Relaxed structures: YMoGe

In YMoGe, every Ge atom was replaced by Si, Ga, Sn or Pb. Each began in the structure of YMoGe, and the atoms and the lattice relaxed within its symmetry.

YMoGe (P4/nmm), spin-polarized, relaxed in r2SCAN (our DFT code):
{"group": "P4/nmm", "origin": 2, "cell": {"a": 3.922, "c": 7.76}, "sites": [["Ge", "2c", 0.25, 0.25, 0.2356], ["Mo", "2a", 0.25, 0.75, 0], ["Y", "2c", 0.25, 0.25, 0.6454]]}

YMoGe (P4/nmm), spin-polarized, relaxed in LDA (GPAW):
{"group": "P4/nmm", "origin": 2, "cell": {"a": 3.854, "c": 7.591}, "sites": [["Ge", "2c", 0.25, 0.25, 0.2397], ["Mo", "2a", 0.25, 0.75, 0], ["Y", "2c", 0.25, 0.25, 0.6452]]}

YMoGe (P4/nmm), spin-polarized, relaxed in r2SCAN+rVV10 (our DFT code):
{"group": "P4/nmm", "origin": 2, "cell": {"a": 3.91, "c": 7.732}, "sites": [["Ge", "2c", 0.25, 0.25, 0.2364], ["Mo", "2a", 0.25, 0.75, 0], ["Y", "2c", 0.25, 0.25, 0.645]]}

YMoGe (P4/nmm), spin-polarized, relaxed in rMS-RPBEl (VASP):
{"group": "P4/nmm", "origin": 2, "cell": {"a": 3.919, "c": 7.771}, "sites": [["Ge", "2c", 0.25, 0.25, 0.2356], ["Mo", "2a", 0.25, 0.75, 0], ["Y", "2c", 0.25, 0.25, 0.6461]]}

YMoGe (P4/nmm), spin-polarized, relaxed in HSE06 (our DFT code):
{"group": "P4/nmm", "origin": 2, "cell": {"a": 3.906, "c": 7.755}, "sites": [["Ge", "2c", 0.25, 0.25, 0.2338], ["Mo", "2a", 0.25, 0.75, 0], ["Y", "2c", 0.25, 0.25, 0.6447]]}

YMoSi (P4/nmm), spin-polarized, unstable to distortion according to a learned potential, relaxed in r2SCAN (our DFT code):
{"group": "P4/nmm", "origin": 2, "cell": {"a": 3.899, "c": 7.68}, "sites": [["Mo", "2a", 0.25, 0.75, 0], ["Si", "2c", 0.25, 0.25, 0.2283], ["Y", "2c", 0.25, 0.25, 0.6457]]}

YMoSi (P4/nmm), spin-polarized, unstable to distortion according to a learned potential, relaxed in PBEsol (our DFT code):
{"group": "P4/nmm", "origin": 2, "cell": {"a": 3.859, "c": 7.602}, "sites": [["Mo", "2a", 0.25, 0.75, 0], ["Si", "2c", 0.25, 0.25, 0.2319], ["Y", "2c", 0.25, 0.25, 0.6454]]}

YMoSi (P4/nmm), spin-polarized, unstable to distortion according to a learned potential, relaxed in r2SCAN+rVV10 (our DFT code):
{"group": "P4/nmm", "origin": 2, "cell": {"a": 3.888, "c": 7.659}, "sites": [["Mo", "2a", 0.25, 0.75, 0], ["Si", "2c", 0.25, 0.25, 0.2292], ["Y", "2c", 0.25, 0.25, 0.6452]]}

YMoSi (P4/nmm), spin-polarized, unstable to distortion according to a learned potential, relaxed in HSE06 (our DFT code):
{"group": "P4/nmm", "origin": 2, "cell": {"a": 3.879, "c": 7.675}, "sites": [["Mo", "2a", 0.25, 0.75, 0], ["Si", "2c", 0.25, 0.25, 0.2273], ["Y", "2c", 0.25, 0.25, 0.6452]]}

YMoGa (P4/nmm), spin-polarized, relaxed in PBEsol (our DFT code):
{"group": "P4/nmm", "origin": 2, "cell": {"a": 3.873, "c": 7.865}, "sites": [["Ga", "2c", 0.25, 0.25, 0.2371], ["Mo", "2a", 0.25, 0.75, 0], ["Y", "2c", 0.25, 0.25, 0.649]]}

YMoGa (P4/nmm), spin-polarized, relaxed in r2SCAN+rVV10 (our DFT code):
{"group": "P4/nmm", "origin": 2, "cell": {"a": 3.891, "c": 7.937}, "sites": [["Ga", "2c", 0.25, 0.25, 0.2351], ["Mo", "2a", 0.25, 0.75, 0], ["Y", "2c", 0.25, 0.25, 0.6485]]}

YMoGa (P4/nmm), spin-polarized, relaxed in HSE06 (our DFT code):
{"group": "P4/nmm", "origin": 2, "cell": {"a": 3.896, "c": 7.965}, "sites": [["Ga", "2c", 0.25, 0.25, 0.2331], ["Mo", "2a", 0.25, 0.75, 0], ["Y", "2c", 0.25, 0.25, 0.6502]]}

YMoSn (P4/nmm), unstable to distortion according to a learned potential, relaxed in PBEsol (our DFT code):
{"group": "P4/nmm", "origin": 2, "cell": {"a": 4.057, "c": 7.956}, "sites": [["Mo", "2a", 0.25, 0.75, 0], ["Sn", "2c", 0.25, 0.25, 0.2453], ["Y", "2c", 0.25, 0.25, 0.6465]]}

YMoSn (P4/nmm), unstable to distortion according to a learned potential, relaxed in r2SCAN+rVV10 (our DFT code):
{"group": "P4/nmm", "origin": 2, "cell": {"a": 4.084, "c": 8.014}, "sites": [["Mo", "2a", 0.25, 0.75, 0], ["Sn", "2c", 0.25, 0.25, 0.2443], ["Y", "2c", 0.25, 0.25, 0.6463]]}

YMoSn (P4/nmm), unstable to distortion according to a learned potential, relaxed in HSE06 (our DFT code):
{"group": "P4/nmm", "origin": 2, "cell": {"a": 4.084, "c": 8.014}, "sites": [["Mo", "2a", 0.25, 0.75, 0], ["Sn", "2c", 0.25, 0.25, 0.2425], ["Y", "2c", 0.25, 0.25, 0.6461]]}

YMoPb (P4/nmm), unstable to distortion according to a learned potential, relaxed in PBEsol (our DFT code):
{"group": "P4/nmm", "origin": 2, "cell": {"a": 4.105, "c": 8.009}, "sites": [["Mo", "2a", 0.25, 0.75, 0], ["Pb", "2c", 0.25, 0.25, 0.2504], ["Y", "2c", 0.25, 0.25, 0.649]]}

YMoPb (P4/nmm), unstable to distortion according to a learned potential, relaxed in LDA (GPAW):
{"group": "P4/nmm", "origin": 2, "cell": {"a": 4.067, "c": 7.926}, "sites": [["Mo", "2a", 0.25, 0.75, 0], ["Pb", "2c", 0.25, 0.25, 0.2504], ["Y", "2c", 0.25, 0.25, 0.6484]]}

YMoPb (P4/nmm), unstable to distortion according to a learned potential, relaxed in r2SCAN+rVV10 (our DFT code):
{"group": "P4/nmm", "origin": 2, "cell": {"a": 4.126, "c": 8.071}, "sites": [["Mo", "2a", 0.25, 0.75, 0], ["Pb", "2c", 0.25, 0.25, 0.2496], ["Y", "2c", 0.25, 0.25, 0.6481]]}

YMoPb (P4/nmm), unstable to distortion according to a learned potential, relaxed in rMS-RPBEl (VASP):
{"group": "P4/nmm", "origin": 2, "cell": {"a": 4.144, "c": 8.111}, "sites": [["Mo", "2a", 0.25, 0.75, 0], ["Pb", "2c", 0.25, 0.25, 0.248], ["Y", "2c", 0.25, 0.25, 0.6488]]}

YMoPb (P4/nmm), unstable to distortion according to a learned potential, relaxed in HSE06 (our DFT code):
{"group": "P4/nmm", "origin": 2, "cell": {"a": 4.123, "c": 8.085}, "sites": [["Mo", "2a", 0.25, 0.75, 0], ["Pb", "2c", 0.25, 0.25, 0.247], ["Y", "2c", 0.25, 0.25, 0.647]]}

YMoPb (P4/nmm), held on the lattice of YMoGe, relaxed in r2SCAN (our DFT code):
{"group": "P4/nmm", "origin": 2, "cell": {"a": 3.922, "c": 7.759}, "sites": [["Mo", "2a", 0.25, 0.75, 0], ["Pb", "2c", 0.25, 0.25, 0.2559], ["Y", "2c", 0.25, 0.25, 0.6419]]}

YMoPb (P4/nmm), held on the lattice of YMoGe, relaxed in PBEsol (our DFT code):
{"group": "P4/nmm", "origin": 2, "cell": {"a": 3.887, "c": 7.664}, "sites": [["Mo", "2a", 0.25, 0.75, 0], ["Pb", "2c", 0.25, 0.25, 0.2575], ["Y", "2c", 0.25, 0.25, 0.6422]]}

YMoPb (P4/nmm), held on the lattice of YMoGe, relaxed in r2SCAN+rVV10 (our DFT code):
{"group": "P4/nmm", "origin": 2, "cell": {"a": 3.91, "c": 7.733}, "sites": [["Mo", "2a", 0.25, 0.75, 0], ["Pb", "2c", 0.25, 0.25, 0.2562], ["Y", "2c", 0.25, 0.25, 0.6418]]}

YMoPb (P4/nmm), held on the lattice of YMoGe, relaxed in HSE06 (our DFT code):
{"group": "P4/nmm", "origin": 2, "cell": {"a": 3.906, "c": 7.755}, "sites": [["Mo", "2a", 0.25, 0.75, 0], ["Pb", "2c", 0.25, 0.25, 0.2543], ["Y", "2c", 0.25, 0.25, 0.6405]]}
